Relaxed structures: Fm-3m NbN(100) on Fmmm Rb2P3(011)

8 cells of NbN(100) on 1 of Rb2P3(011), with [010] along [01-1]; the film is strained by +1.7% and −1.0% in the plane and +0.2% along its normal. The learned potential PET-MAD placed the film on the substrate, for up to three pairs of terminations. DFT then relaxed up to 6 Å on each side of the interface, with the rest of the substrate held and the rest of the film rigid, and the same atoms of each slab alone.

The interface (48 N, 48 Nb, 36 P and 24 Rb atoms), relaxed in r2SCAN+rVV10:
156
Lattice="8.721 0 0 0 8.9601 0 0 0 50.4" pbc="T T F"
Rb 4.989 4.486 6.977
P 2.519 0 7.736
P 3.44 1.822 8.307
P 3.427 7.132 8.317
Rb 0.039 2.087 9.012
Rb 0.034 6.871 9.007
P 5.375 1.837 9.224
P 5.361 7.108 9.245
P 6.16 8.954 10.038
Rb 3.33 4.479 10.636
Rb 3.031 0.004 11.184
P 0.03 4.483 11.608
P 0.896 2.627 12.296
P 0.906 6.339 12.285
Rb 6.181 2.24 12.855
Rb 6.181 6.72 12.855
P 2.717 2.626 13.445
P 2.717 6.334 13.445
P 3.626 4.48 14.043
Rb 0.669 0 14.605
Rb 0.337 4.48 15.11
P 6.101 0 15.671
P 7.01 1.854 16.27
P 7.01 7.106 16.27
Rb 3.546 2.24 16.86
Rb 3.546 6.72 16.86
P 0.082 1.854 17.45
P 0.082 7.106 17.45
P 0.991 0 18.048
Rb 6.755 4.48 18.61
Rb 6.422 0 19.115
P 3.465 4.48 19.676
P 4.374 2.626 20.274
P 4.374 6.334 20.274
Rb 0.91 2.24 20.864
Rb 0.91 6.72 20.864
P 6.167 2.626 21.455
P 6.167 6.334 21.455
P 7.076 4.48 22.053
Rb 4.119 0 22.614
Rb 3.787 4.48 23.119
P 0.83 0 23.681
P 1.739 1.854 24.279
P 1.739 7.106 24.279
Rb 6.996 2.24 24.869
Rb 6.996 6.72 24.869
P 3.536 1.861 25.472
P 3.537 7.102 25.468
P 4.431 0.002 26.124
Rb 1.388 4.47 26.444
Rb 1.165 0.008 27.15
P 6.631 4.5 27.95
P 7.842 6.281 28.016
P 7.809 2.692 28.059
Rb 4.169 2.468 28.828
Rb 4.136 6.542 28.81
Rb 6.941 8.943 29.4
P 0.553 2.6 29.671
P 1.726 4.485 29.722
P 0.551 6.363 29.657
N 4.375 4.44 32.041
N 6.499 6.766 31.993
N 4.33 8.943 32.015
N 8.667 8.929 32.004
N 6.515 2.24 32.101
N 2.183 2.243 32.231
Nb 8.682 2.121 32.271
Nb 2.243 4.501 32.317
N 2.186 6.71 32.286
Nb 8.622 6.776 32.254
Nb 2.136 0.036 32.415
Nb 4.376 2.149 32.45
N 8.685 4.486 32.397
Nb 6.494 4.583 32.367
Nb 4.397 6.662 32.429
Nb 6.476 0.026 32.477
Nb 0.037 0.053 34.341
Nb 6.614 6.595 34.344
Nb 4.372 0.091 34.419
Nb 6.519 2.122 34.4
N 6.454 4.347 34.428
Nb 4.254 4.569 34.357
N 0.064 6.797 34.424
Nb 2.1 2.092 34.454
N 8.663 2.326 34.456
N 4.297 2.357 34.483
N 2.081 4.324 34.477
Nb 8.631 4.592 34.527
Nb 2.227 6.553 34.502
N 4.414 6.824 34.457
N 2.219 8.793 34.468
N 6.581 8.819 34.503
Nb 2.051 0.146 36.647
Nb 4.452 2.083 36.646
N 2.268 2.391 36.631
N 6.626 2.366 36.611
N 4.422 4.364 36.594
Nb 2.239 4.632 36.616
Nb 6.625 4.598 36.643
Nb 4.254 6.594 36.64
Nb 8.626 6.564 36.623
N 6.444 6.821 36.57
N 4.242 8.824 36.599
N 8.613 8.806 36.568
Nb 6.427 0.132 36.652
Nb 0.107 2.056 36.667
N 0.082 4.303 36.684
N 2.066 6.875 36.66
Nb 2.173 2.211 38.799
N 4.353 2.211 38.799
Nb 6.533 2.211 38.799
N 8.714 2.211 38.799
N 2.173 4.451 38.799
Nb 4.353 4.451 38.799
N 6.533 4.451 38.799
Nb 8.714 4.451 38.799
Nb 2.173 6.691 38.799
N 4.353 6.691 38.799
Nb 6.533 6.691 38.799
N 8.714 6.691 38.799
N 2.173 8.931 38.799
Nb 4.353 8.931 38.799
N 6.533 8.931 38.799
Nb 8.714 8.931 38.799
N 2.175 2.219 40.961
N 6.535 2.219 40.961
N 4.355 4.459 40.961
N 8.715 4.459 40.961
N 2.175 6.699 40.961
N 6.535 6.699 40.961
N 4.355 8.939 40.961
N 8.715 8.939 40.961
Nb 4.356 2.219 41.145
Nb 8.717 2.219 41.145
Nb 2.176 4.459 41.145
Nb 6.537 4.459 41.145
Nb 4.356 6.699 41.145
Nb 8.717 6.699 41.145
Nb 2.176 8.939 41.145
Nb 6.537 8.939 41.145
Nb 2.18 2.213 43.066
Nb 6.54 2.213 43.066
Nb 0 4.453 43.066
Nb 4.36 4.453 43.066
Nb 2.18 6.693 43.066
Nb 6.54 6.693 43.066
Nb 0 8.933 43.066
Nb 4.36 8.933 43.066
N 0.001 2.215 43.341
N 4.361 2.215 43.341
N 2.181 4.455 43.341
N 6.542 4.455 43.341
N 0.001 6.695 43.341
N 4.361 6.695 43.341
N 2.181 8.935 43.341
N 6.542 8.935 43.341

The strained slab of Fm-3m NbN(100) alone (48 N and 48 Nb atoms), relaxed in r2SCAN+rVV10:
96
Lattice="8.721 0 0 0 8.9601 0 0 0 25.6" pbc="T T F"
N 4.299 0.057 7.145
N 8.66 0.057 7.144
N 2.119 2.274 7.143
N 6.48 2.273 7.141
N 4.299 4.537 7.144
N 8.66 4.537 7.145
N 2.119 6.753 7.142
N 6.48 6.754 7.141
Nb 4.3 2.337 7.463
Nb 8.66 2.337 7.463
Nb 2.12 4.473 7.464
Nb 6.48 4.471 7.464
Nb 4.301 6.817 7.463
Nb 8.659 6.817 7.463
Nb 2.119 8.951 7.464
Nb 6.48 8.953 7.464
N 2.114 0.206 9.503
N 6.475 0.205 9.503
N 4.295 2.132 9.503
N 8.656 2.132 9.503
Nb 2.115 2.426 9.457
Nb 6.476 2.426 9.455
Nb 4.292 4.391 9.457
Nb 8.653 4.391 9.458
N 2.111 4.686 9.503
N 6.471 4.685 9.503
N 4.292 6.612 9.503
N 8.652 6.612 9.503
Nb 2.112 6.906 9.456
Nb 6.473 6.906 9.456
Nb 4.295 8.87 9.458
Nb 8.656 8.871 9.458
N 6.468 2.15 11.65
N 4.291 0.188 11.651
N 8.652 0.188 11.651
N 2.108 2.15 11.651
Nb 4.288 2.429 11.689
Nb 8.648 2.429 11.689
Nb 2.114 4.39 11.685
Nb 6.474 4.389 11.685
N 4.294 4.668 11.651
N 8.655 4.668 11.651
N 2.111 6.63 11.651
N 6.471 6.63 11.651
Nb 4.29 6.909 11.689
Nb 8.651 6.909 11.689
Nb 2.111 8.87 11.685
Nb 6.471 8.87 11.685
N 2.104 0.04 13.843
Nb 4.284 0.04 13.843
N 6.464 0.04 13.843
Nb 8.644 0.04 13.843
Nb 2.104 2.28 13.843
N 4.284 2.28 13.843
Nb 6.464 2.28 13.843
N 8.644 2.28 13.843
N 2.104 4.52 13.843
Nb 4.284 4.52 13.843
N 6.464 4.52 13.843
Nb 8.644 4.52 13.843
Nb 2.104 6.76 13.843
N 4.284 6.76 13.843
Nb 6.464 6.76 13.843
N 8.644 6.76 13.843
N 4.285 0.048 16.005
N 8.646 0.048 16.005
N 2.105 2.288 16.005
N 6.466 2.288 16.005
N 4.285 4.528 16.005
N 8.646 4.528 16.005
N 2.105 6.768 16.005
N 6.466 6.768 16.005
Nb 2.107 0.048 16.189
Nb 6.467 0.048 16.189
Nb 4.287 2.288 16.189
Nb 8.648 2.288 16.189
Nb 2.107 4.528 16.189
Nb 6.467 4.528 16.189
Nb 4.287 6.768 16.189
Nb 8.648 6.768 16.189
Nb 4.291 0.042 18.11
Nb 8.651 0.042 18.11
Nb 2.111 2.282 18.11
Nb 6.471 2.282 18.11
Nb 4.291 4.522 18.11
Nb 8.651 4.522 18.11
Nb 2.111 6.762 18.11
Nb 6.471 6.762 18.11
N 2.112 0.043 18.385
N 6.472 0.043 18.385
N 4.292 2.283 18.385
N 8.653 2.283 18.385
N 2.112 4.523 18.385
N 6.472 4.523 18.385
N 4.292 6.763 18.385
N 8.653 6.763 18.385

The interface (48 N, 48 Nb, 36 P and 24 Rb atoms), relaxed in r2SCAN+rVV10:
156
Lattice="8.721 0 0 0 8.9601 0 0 0 50.4" pbc="T T F"
Rb 5.446 8.947 6.614
P 2.413 0.004 7.919
P 3.371 1.865 8.372
P 3.359 7.099 8.379
Rb 8.702 2.193 9.107
Rb 8.702 6.768 9.102
P 5.281 1.862 9.367
P 5.274 7.088 9.371
P 6.137 8.954 10.047
Rb 3.339 4.481 10.627
Rb 2.999 0.003 11.276
P 0.017 4.484 11.734
P 0.899 2.628 12.382
P 0.909 6.337 12.371
Rb 6.181 2.24 12.935
Rb 6.181 6.72 12.935
P 2.717 2.626 13.525
P 2.717 6.334 13.525
P 3.626 4.48 14.123
Rb 0.669 0 14.684
Rb 0.337 4.48 15.189
P 6.101 0 15.751
P 7.01 1.854 16.349
P 7.01 7.106 16.349
Rb 3.546 2.24 16.939
Rb 3.546 6.72 16.939
P 0.082 1.854 17.529
P 0.082 7.106 17.529
P 0.991 0 18.128
Rb 6.755 4.48 18.689
Rb 6.422 0 19.194
P 3.465 4.48 19.756
P 4.374 2.626 20.354
P 4.374 6.334 20.354
Rb 0.91 2.24 20.944
Rb 0.91 6.72 20.944
P 6.167 2.626 21.534
P 6.167 6.334 21.534
P 7.076 4.48 22.132
Rb 4.119 0 22.694
Rb 3.787 4.48 23.199
P 0.83 0 23.761
P 1.739 1.854 24.359
P 1.739 7.106 24.359
Rb 6.996 2.24 24.949
Rb 6.996 6.72 24.949
P 3.511 1.86 25.578
P 3.519 7.109 25.575
P 4.434 0.007 26.173
Rb 1.688 4.512 26.697
Rb 1.028 8.919 27.265
P 7.243 4.46 27.409
P 8.041 2.614 28.236
P 7.851 6.355 28.268
Rb 3.914 1.941 29.013
Rb 4.193 6.995 29.013
P 0.557 6.39 29.931
P 0.652 2.712 29.982
P 1.85 4.593 30.067
Rb 6.12 4.295 30.16
N 4.467 0.142 32.328
N 0.103 0.124 32.418
N 6.63 6.902 32.423
N 6.643 2.426 32.525
N 4.518 4.628 32.578
Nb 0.044 6.946 32.638
N 2.314 6.886 32.556
Nb 0.1 2.253 32.694
N 2.309 2.373 32.67
Nb 2.306 4.734 32.719
Nb 2.311 0.111 32.805
Nb 6.616 0.193 32.803
N 0.116 4.639 32.776
Nb 4.525 6.909 32.833
Nb 4.497 2.258 32.855
Nb 6.697 4.757 32.942
Nb 0.169 0.222 34.741
Nb 4.502 0.229 34.795
Nb 6.653 2.264 34.819
Nb 4.381 4.745 34.813
Nb 2.357 6.714 34.813
Nb 6.744 6.766 34.774
N 0.196 6.953 34.801
N 6.712 0.016 34.853
Nb 2.237 2.241 34.9
N 0.082 2.485 34.858
N 4.437 2.507 34.892
N 2.234 4.469 34.892
N 6.597 4.502 34.949
Nb 0.08 4.75 34.947
N 4.555 6.981 34.871
N 2.342 8.946 34.853
N 4.394 0.025 36.981
Nb 2.208 0.288 37.043
N 6.77 2.521 37.026
N 4.571 4.514 37.033
Nb 0.053 6.728 37.042
N 2.217 7.014 37.012
N 6.588 6.986 36.981
N 0.042 8.957 36.969
Nb 6.582 0.283 37.056
Nb 0.242 2.207 37.074
Nb 4.605 2.234 37.054
N 2.41 2.542 37.061
N 0.227 4.459 37.093
Nb 2.399 4.794 37.058
Nb 6.777 4.773 37.063
Nb 4.396 6.754 37.054
Nb 0.14 0.134 39.209
N 2.32 0.134 39.209
Nb 4.501 0.134 39.209
N 6.681 0.134 39.209
N 0.14 2.374 39.209
Nb 2.32 2.374 39.209
N 4.501 2.374 39.209
Nb 6.681 2.374 39.209
Nb 0.14 4.614 39.209
N 2.32 4.614 39.209
Nb 4.501 4.614 39.209
N 6.681 4.614 39.209
N 0.14 6.854 39.209
Nb 2.32 6.854 39.209
N 4.501 6.854 39.209
Nb 6.681 6.854 39.209
N 0.142 0.141 41.371
N 4.502 0.141 41.371
N 2.322 2.381 41.371
N 6.682 2.381 41.371
N 0.142 4.622 41.371
N 4.502 4.622 41.371
N 2.322 6.862 41.371
N 6.682 6.862 41.371
Nb 2.324 0.142 41.555
Nb 6.684 0.142 41.555
Nb 0.143 2.382 41.555
Nb 4.504 2.382 41.555
Nb 2.324 4.622 41.555
Nb 6.684 4.622 41.555
Nb 0.143 6.862 41.555
Nb 4.504 6.862 41.555
Nb 0.147 0.136 43.476
Nb 4.508 0.136 43.476
Nb 2.327 2.376 43.476
Nb 6.688 2.376 43.476
Nb 0.147 4.616 43.476
Nb 4.508 4.616 43.476
Nb 2.327 6.856 43.476
Nb 6.688 6.856 43.476
N 2.329 0.137 43.751
N 6.689 0.137 43.751
N 0.148 2.377 43.751
N 4.509 2.377 43.751
N 2.329 4.617 43.751
N 6.689 4.617 43.751
N 0.148 6.857 43.751
N 4.509 6.857 43.751

The slab of Fmmm Rb2P3(011) alone (36 P and 24 Rb atoms), relaxed in r2SCAN+rVV10:
60
Lattice="8.721 0 0 0 8.9601 0 0 0 38.4" pbc="T T F"
Rb 5.446 8.947 6.866
P 2.413 0.004 8.171
P 3.371 1.865 8.624
P 3.359 7.099 8.631
Rb 8.702 2.193 9.36
Rb 8.702 6.768 9.354
P 5.281 1.862 9.619
P 5.274 7.088 9.623
P 6.137 8.954 10.299
Rb 3.339 4.481 10.879
Rb 2.999 0.003 11.528
P 0.017 4.484 11.986
P 0.899 2.628 12.634
P 0.909 6.337 12.623
Rb 6.181 2.24 13.187
Rb 6.181 6.72 13.187
P 2.717 2.626 13.777
P 2.717 6.334 13.777
P 3.626 4.48 14.375
Rb 0.669 0 14.937
Rb 0.337 4.48 15.442
P 6.101 0 16.003
P 7.01 1.854 16.601
P 7.01 7.106 16.601
Rb 3.546 2.24 17.192
Rb 3.546 6.72 17.192
P 0.082 1.854 17.782
P 0.082 7.106 17.782
P 0.991 0 18.38
Rb 6.755 4.48 18.941
Rb 6.422 0 19.446
P 3.465 4.48 20.008
P 4.374 2.626 20.606
P 4.374 6.334 20.606
Rb 0.91 2.24 21.196
Rb 0.91 6.72 21.196
P 6.167 2.626 21.786
P 6.167 6.334 21.786
P 7.076 4.48 22.384
Rb 4.119 0 22.946
Rb 3.787 4.48 23.451
P 0.83 0 24.013
P 1.739 1.854 24.611
P 1.739 7.106 24.611
Rb 6.996 2.24 25.201
Rb 6.996 6.72 25.201
P 3.549 1.857 25.765
P 3.548 7.101 25.764
P 4.455 8.959 26.368
Rb 1.431 4.48 26.895
Rb 1.109 8.956 27.503
P 7.013 4.479 28.104
P 7.889 2.599 28.763
P 7.888 6.356 28.773
Rb 4.487 2.284 29.026
Rb 4.485 6.666 29.024
P 1.104 2.605 29.727
P 1.106 6.345 29.732
P 2.049 4.474 30.225
Rb 7.752 4.472 31.485
